Relaxed point defects in Ti2Cu3ScNiW2 (I4mm)

Each is one defect in a periodic cell, named by the atoms that it adds and removes. Nearby atoms may have rearranged, and its site needn't be the most stable one. Unless it was free, the lattice is the bulk crystal's, which may come from another functional.

One Sc vacancy (Cu27Ni9Sc8Ti18W18), relaxed in r2SCAN:
80
Lattice="9.4807 0 0 -4.7404 -4.7404 12.9958 0 -18.9614 25.9917" pbc="T T T"
Sc 4.79 -1.751 4.129
Sc 1.589 -1.608 4.204
Sc 7.908 -1.573 4.181
Ni -0.053 -3.211 5.576
Ni 3.235 -3.247 5.598
Ni 6.259 -3.222 5.699
Cu 7.9 -4.759 6.866
Cu 1.558 -4.744 6.874
Cu 4.734 -4.747 6.856
Ti -0.012 -3.168 8.215
Ti 3.157 -3.169 8.223
Ti 6.318 -3.163 8.241
W -1.583 -4.744 9.845
W 1.576 -4.743 9.842
W 4.74 -4.741 9.846
W 0.003 -6.322 11.366
W 3.163 -6.318 11.368
W 6.321 -6.321 11.371
Ti 1.601 -7.88 12.972
Ti 4.738 -7.902 12.975
Ti 7.907 -7.912 12.972
Ti -1.583 -4.743 12.972
Ti 1.579 -4.743 12.975
Cu 3.148 -9.486 14.361
Cu 6.289 -9.514 14.373
Cu -3.139 -6.347 14.398
Cu -0.005 -6.333 14.361
Cu 3.162 -6.319 14.401
Cu 0.129 -9.352 14.481
Cu 1.47 -11.056 15.621
Cu 8.042 -10.92 15.64
Cu -1.575 -8.011 15.621
Cu 4.746 -7.937 15.626
Cu 4.688 -11.03 15.658
Sc 2.99 -9.432 17.125
Cu -0.018 -9.499 17.213
Sc 6.337 -9.499 17.196
Ni -1.519 -11 18.624
Ni 1.494 -10.986 18.594
Ni 4.681 -11.015 18.559
Cu 3.109 -12.63 19.848
Cu 6.347 -12.614 19.836
Cu -0.003 -12.663 19.87
Ti 1.573 -14.233 21.211
Ti 4.738 -14.224 21.186
Ti 7.89 -14.229 21.203
Ti -1.583 -11.064 21.216
Ti 1.571 -11.064 21.219
Ti 4.732 -11.071 21.203
W -0.003 -15.804 22.841
W 3.161 -15.8 22.839
W 6.317 -15.804 22.835
W -3.161 -12.642 22.833
W -0.002 -12.645 22.838
W 3.158 -12.644 22.835
W 1.586 -17.376 24.374
W 4.739 -17.38 24.363
W 7.9 -17.381 24.367
W -1.582 -14.219 24.361
W 1.582 -14.222 24.363
W 4.75 -14.212 24.361
Ti 0.012 -18.949 25.988
Ti -0.003 -15.804 25.968
Ti 3.194 -15.767 25.974
Ti 6.31 -15.795 25.968
Cu -1.606 -17.36 27.394
Cu 4.708 -17.413 27.369
Cu 1.647 -17.315 27.415
Cu 6.285 -18.956 28.622
Cu 0.024 -18.938 28.631
Cu 3.191 -19.014 28.654
Sc -1.608 -17.372 30.195
Sc 1.594 -17.367 30.188
Sc 4.722 -17.365 30.192
Ni -3.211 -19.015 31.568
Ni -0.002 -18.964 31.585
Ni 3.206 -19.021 31.555
Cu -1.601 -20.562 32.846
Cu 1.592 -20.593 32.843
Cu 4.722 -20.542 32.858

One Ti vacancy (Cu27Ni9Sc9Ti17W18, net moment 1 μB), relaxed in r2SCAN:
80
Lattice="9.4807 0 0 -4.7404 -4.7404 12.9958 0 -18.9614 25.9917" pbc="T T T"
Sc 4.74 -1.588 4.188
Sc 1.548 -1.548 4.219
Sc 7.933 -1.548 4.219
Ni 0 -3.207 5.621
Ni 3.067 -3.067 5.651
Ni 6.414 -3.067 5.651
Cu 1.58 -4.741 6.875
Cu 4.74 -4.741 6.869
Cu 7.9 -4.741 6.875
Ti 0 -3.148 8.192
Ti 3.131 -3.131 8.192
Ti 6.349 -3.131 8.192
W -1.582 -4.741 9.827
W 1.582 -4.741 9.827
W 4.74 -4.741 9.806
W 0 -6.321 11.338
W 3.162 -6.319 11.348
W 6.318 -6.319 11.348
Ti 1.579 -7.902 12.944
Ti 7.902 -7.902 12.944
Ti 4.74 -4.741 12.916
Ti 4.74 -7.896 12.955
Ti -1.585 -4.741 12.955
Ti 1.585 -4.741 12.955
Cu 0 -9.481 14.398
Cu 3.157 -9.481 14.36
Cu 6.324 -9.481 14.36
Cu -3.156 -6.326 14.365
Cu 0 -6.324 14.36
Cu 3.155 -6.326 14.365
Cu 1.592 -11.073 15.621
Cu 4.74 -11.063 15.615
Cu 7.888 -11.073 15.621
Cu -1.592 -7.889 15.621
Cu 1.592 -7.889 15.621
Cu 4.74 -7.899 15.615
Sc 0 -9.481 17.238
Sc 3.153 -9.481 17.184
Sc 6.327 -9.481 17.184
Ni -1.674 -11.155 18.647
Ni 1.673 -11.155 18.647
Ni 4.74 -11.015 18.616
Cu 3.342 -12.823 19.892
Cu 6.138 -12.823 19.892
Cu 0 -12.641 19.871
Ti 1.592 -14.222 21.188
Ti 7.888 -14.222 21.188
Ti -1.61 -11.091 21.188
Ti 1.609 -11.091 21.188
Ti 4.74 -11.074 21.188
Ni 4.74 -14.222 21.472
W 0 -15.804 22.823
W 3.162 -15.799 22.835
W 6.318 -15.799 22.835
W -3.163 -12.644 22.835
W 0 -12.64 22.823
W 3.162 -12.644 22.835
W 1.578 -17.384 24.344
W 4.74 -17.382 24.334
W 7.902 -17.384 24.344
W -1.58 -14.222 24.334
W 1.58 -14.222 24.334
W 4.74 -14.222 24.368
Ti 3.161 -15.801 25.94
Ti 6.319 -15.801 25.94
Ti 0 -15.807 25.951
Cu -1.585 -17.377 27.361
Cu 1.585 -17.377 27.361
Cu 4.74 -17.378 27.356
Cu 0 -18.962 28.549
Cu 3.158 -18.962 28.611
Cu 6.322 -18.962 28.611
Sc -1.548 -17.414 30.21
Sc 1.548 -17.414 30.21
Sc 4.74 -17.375 30.18
Ni -3.207 -18.962 31.612
Ni 3.206 -18.962 31.612
Cu 4.74 -20.543 32.866
Cu -1.398 -20.36 32.888
Cu 1.398 -20.36 32.888

One W vacancy (Cu27Ni9Sc9Ti18W17), relaxed in r2SCAN:
80
Lattice="9.4807 0 0 -4.7404 -4.7404 12.9958 0 -18.9614 25.9917" pbc="T T T"
Sc 1.565 -1.565 4.164
Sc 4.74 -1.579 4.178
Sc 7.915 -1.565 4.164
Ni 0 -3.157 5.622
Ni 3.034 -3.033 5.607
Ni 6.447 -3.033 5.607
Cu 1.585 -4.74 6.844
Cu 7.895 -4.74 6.844
Ti 0 -3.172 8.199
Ti 3.171 -3.171 8.152
Ti 6.31 -3.171 8.152
W -1.615 -4.74 9.808
W 1.615 -4.74 9.808
Cu 4.74 -4.74 9.801
W 0 -6.315 11.335
W 3.159 -6.321 11.329
W 6.322 -6.321 11.329
Ti 4.74 -7.896 12.94
Ti -1.585 -4.74 12.94
Ti 1.585 -4.74 12.94
Ti 4.74 -4.74 12.926
Ti 1.565 -7.915 12.975
Ti 7.916 -7.915 12.975
Cu 0 -9.48 14.42
Cu 3.162 -9.48 14.357
Cu 6.319 -9.48 14.357
Cu -3.138 -6.342 14.35
Cu 0 -6.318 14.357
Cu 3.138 -6.342 14.35
Cu 4.74 -11.06 15.586
Cu 4.74 -7.901 15.586
Cu 1.535 -11.016 15.656
Cu 7.945 -11.016 15.656
Cu -1.535 -7.945 15.656
Cu 1.535 -7.945 15.656
Sc 3.161 -9.48 17.174
Sc 6.32 -9.48 17.174
Sc 0 -9.48 17.571
Ni -1.707 -11.187 18.603
Ni 1.707 -11.187 18.603
Ni 4.74 -11.063 18.618
Cu 0 -12.636 19.84
Cu 3.191 -12.672 19.891
Cu 6.289 -12.672 19.891
Ti -1.569 -11.05 21.148
Ti 1.569 -11.05 21.148
Ti 1.568 -14.221 21.195
Ti 4.74 -14.221 21.237
Ti 7.912 -14.221 21.195
Ti 4.74 -11.049 21.195
W 0 -15.836 22.803
W 3.149 -15.812 22.821
W 6.332 -15.812 22.821
W -3.149 -12.629 22.821
W 0 -12.606 22.803
W 3.149 -12.629 22.821
W 1.581 -17.38 24.325
W 4.74 -17.387 24.331
W 7.899 -17.38 24.325
W -1.575 -14.221 24.331
W 1.574 -14.221 24.331
W 4.74 -14.221 24.354
Ti 0 -15.806 25.936
Ti 3.175 -15.786 25.971
Ti 6.305 -15.786 25.971
Cu -1.603 -17.359 27.346
Cu 1.602 -17.359 27.346
Cu 4.74 -17.383 27.353
Cu 0 -18.961 28.546
Cu 3.16 -18.961 28.582
Cu 6.32 -18.961 28.582
Sc -1.565 -17.396 30.155
Sc 1.565 -17.396 30.155
Sc 4.74 -17.381 30.169
Ni -3.158 -18.961 31.614
Ni 0 -18.961 31.594
Ni 3.157 -18.961 31.614
Cu 4.74 -20.546 32.835
Cu -1.549 -20.51 32.887
Cu 1.549 -20.51 32.887

One Ni vacancy (Cu27Ni8Sc9Ti18W18), relaxed in r2SCAN:
80
Lattice="9.4807 0 0 -4.7404 -4.7404 12.9958 0 -18.9614 25.9917" pbc="T T T"
Sc 1.556 -1.556 4.225
Sc 4.74 -1.581 4.19
Sc 7.924 -1.556 4.225
Ni 0 -3.206 5.639
Ni 3.14 -3.14 5.609
Ni 6.341 -3.14 5.609
Cu 1.6 -4.74 6.882
Cu 4.74 -4.74 6.87
Cu 7.881 -4.74 6.882
Ti 0 -3.166 8.21
Ti 3.157 -3.157 8.216
Ti 6.324 -3.157 8.216
W -1.582 -4.74 9.84
W 1.582 -4.74 9.84
W 4.74 -4.74 9.834
W 0 -6.321 11.362
W 3.159 -6.321 11.36
W 6.321 -6.321 11.36
Ti 4.74 -4.74 12.944
Ti 1.579 -7.902 12.966
Ti 4.74 -7.899 12.963
Ti 7.902 -7.902 12.966
Ti -1.582 -4.74 12.963
Ti 1.582 -4.74 12.963
Cu 0 -9.481 14.389
Cu 3.162 -9.481 14.371
Cu 6.319 -9.481 14.371
Cu -3.157 -6.323 14.375
Cu 0 -6.319 14.371
Cu 3.157 -6.323 14.375
Cu 1.596 -11.077 15.63
Cu 4.74 -11.07 15.622
Cu 7.884 -11.077 15.63
Cu -1.596 -7.884 15.63
Cu 1.596 -7.884 15.63
Cu 4.74 -7.891 15.622
Sc 0 -9.481 17.199
Sc 3.159 -9.481 17.186
Sc 6.322 -9.481 17.186
Ni -1.6 -11.081 18.605
Ni 1.6 -11.081 18.605
Ni 4.74 -11.016 18.635
Cu 3.177 -12.657 19.872
Cu 6.304 -12.657 19.872
Cu 0 -12.621 19.878
Ti 1.574 -14.221 21.206
Ti 4.74 -14.221 21.224
Ti 7.906 -14.221 21.206
Ti -1.584 -11.064 21.212
Ti 1.584 -11.064 21.212
Ti 4.74 -11.055 21.206
W 0 -15.803 22.836
W 3.163 -15.798 22.836
W 6.317 -15.798 22.836
W -3.163 -12.644 22.836
W 0 -12.639 22.836
W 3.163 -12.644 22.836
W 1.581 -17.38 24.356
W 4.74 -17.38 24.358
W 7.9 -17.38 24.356
W -1.581 -14.221 24.358
W 1.581 -14.221 24.358
W 4.74 -14.221 24.362
Ti 0 -15.803 25.959
Ti 3.161 -15.8 25.962
Ti 6.32 -15.8 25.962
Cu -1.583 -17.378 27.371
Cu 1.583 -17.378 27.371
Cu 4.74 -17.383 27.367
Cu 0 -18.961 28.571
Cu 3.151 -18.961 28.618
Cu 6.33 -18.961 28.618
Sc -1.556 -17.405 30.217
Sc 1.556 -17.405 30.217
Sc 4.74 -17.38 30.181
Ni -3.206 -18.961 31.631
Ni 3.206 -18.961 31.631
Cu 4.74 -20.561 32.874
Cu -1.564 -20.525 32.868
Cu 1.564 -20.525 32.868

One Cu vacancy (Cu26Ni9Sc9Ti18W18), relaxed in r2SCAN:
80
Lattice="9.4807 0 0 -4.7404 -4.7404 12.9958 0 -18.9614 25.9917" pbc="T T T"
Sc 1.583 -1.571 4.189
Sc 4.765 -1.59 4.216
Sc 7.88 -1.6 4.221
Ni 0.049 -3.151 5.636
Ni 3.113 -3.141 5.631
Cu 1.588 -4.752 6.877
Cu 7.894 -4.723 6.867
Ni 4.73 -4.751 6.982
Ti 0.006 -3.158 8.207
Ti 3.182 -3.18 8.194
Ti 6.287 -3.194 8.195
W -1.581 -4.734 9.838
W 1.583 -4.738 9.841
W 4.747 -4.734 9.862
W 0.003 -6.317 11.357
W 3.163 -6.317 11.361
W 6.326 -6.318 11.363
Ti 1.582 -7.899 12.941
Ti 4.744 -7.899 12.962
Ti 7.909 -7.899 12.961
Ti -1.575 -4.734 12.963
Ti 1.582 -4.737 12.962
Ti 4.745 -4.735 12.967
Cu 0 -9.48 14.385
Cu 3.167 -9.479 14.373
Cu 6.328 -9.475 14.372
Cu -3.15 -6.321 14.371
Cu 0.002 -6.313 14.373
Cu 3.161 -6.32 14.374
Cu 1.577 -11.037 15.63
Cu 4.733 -11.042 15.626
Cu 7.93 -11.032 15.64
Cu -1.556 -7.903 15.63
Cu 1.575 -7.906 15.582
Cu 4.738 -7.893 15.619
Sc 3.151 -9.456 17.212
Sc 6.33 -9.477 17.184
Sc 0.036 -9.445 17.295
Ni -1.57 -11.051 18.594
Ni 1.6 -11.108 18.626
Ni 4.729 -11.039 18.604
Cu -0.011 -12.632 19.873
Cu 3.179 -12.632 19.884
Cu 6.327 -12.634 19.872
Ti 1.582 -14.215 21.203
Ti 4.737 -14.224 21.21
Ti 7.909 -14.219 21.21
Ti 4.742 -11.052 21.21
Ti -1.548 -11.028 21.197
Ti 1.56 -11.039 21.19
W 0.007 -15.802 22.833
W 3.156 -15.805 22.83
W 6.325 -15.798 22.834
W -3.155 -12.636 22.829
W 0.002 -12.638 22.837
W 3.163 -12.636 22.834
W 1.584 -17.377 24.361
W 4.742 -17.376 24.354
W 7.903 -17.375 24.359
W -1.577 -14.218 24.352
W 1.585 -14.219 24.354
W 4.742 -14.219 24.353
Ti 0.006 -15.796 25.959
Ti 3.165 -15.796 25.96
Ti 6.322 -15.793 25.957
Cu -1.581 -17.37 27.367
Cu 1.588 -17.373 27.384
Cu 4.746 -17.374 27.367
Cu -0.014 -18.975 28.619
Cu 3.179 -18.969 28.622
Cu 6.327 -18.963 28.614
Sc -1.572 -17.379 30.181
Sc 1.582 -17.38 30.193
Sc 4.744 -17.372 30.18
Ni -0.023 -18.984 31.614
Ni 3.182 -18.972 31.599
Ni -3.151 -18.913 31.628
Cu -1.607 -20.568 32.868
Cu 1.589 -20.522 32.88
Cu 4.757 -20.548 32.859
